Relaxed crystal structures

YGe3 (Cmcm), relaxed in PBE:
{"group": "Cmcm", "cell": {"a": 4.054, "b": 21.005, "c": 3.937}, "sites": [["Y", "4c", 0, 0.4176, 0.25], ["Ge", "4c", 0, 0.0393, 0.25], ["Ge", "4c", 0, 0.6912, 0.25], ["Ge", "4c", 0, 0.8105, 0.25]]}

RaGe3 (P63/mmc), relaxed in r2SCAN:
{"group": "P6_3/mmc", "cell": {"a": 7.027, "c": 5.184}, "sites": [["Ra", "2d", "1/3", "2/3", 0.75], ["Ge", "6h", 0.1219, 0.2438, 0.25]]}

RaGe3 (R-3m), relaxed in r2SCAN:
{"group": "R-3m", "cell": {"a": 4.191, "c": 44.164}, "sites": [["Ra", "6c", 0, 0, 0.0643], ["Ge", "6c", 0, 0, 0.3439], ["Ge", "6c", 0, 0, 0.7859], ["Ge", "6c", 0, 0, 0.472]]}

TiGe3 (Cmcm), relaxed in r2SCAN:
{"group": "Cmcm", "cell": {"a": 3.738, "b": 19.016, "c": 3.776}, "sites": [["Ti", "4c", 0, 0.4176, 0.25], ["Ge", "4c", 0, 0.0453, 0.25], ["Ge", "4c", 0, 0.6844, 0.25], ["Ge", "4c", 0, 0.8156, 0.25]]}

YGe3 (Cmmm), relaxed in r2SCAN:
{"group": "Cmmm", "cell": {"a": 3.897, "b": 21.115, "c": 4.025}, "sites": [["Y", "4i", 0, 0.1657, 0], ["Ge", "4i", 0, 0.4421, 0], ["Ge", "4j", 0, 0.0587, 0.5], ["Ge", "4j", 0, 0.2876, 0.5]]}
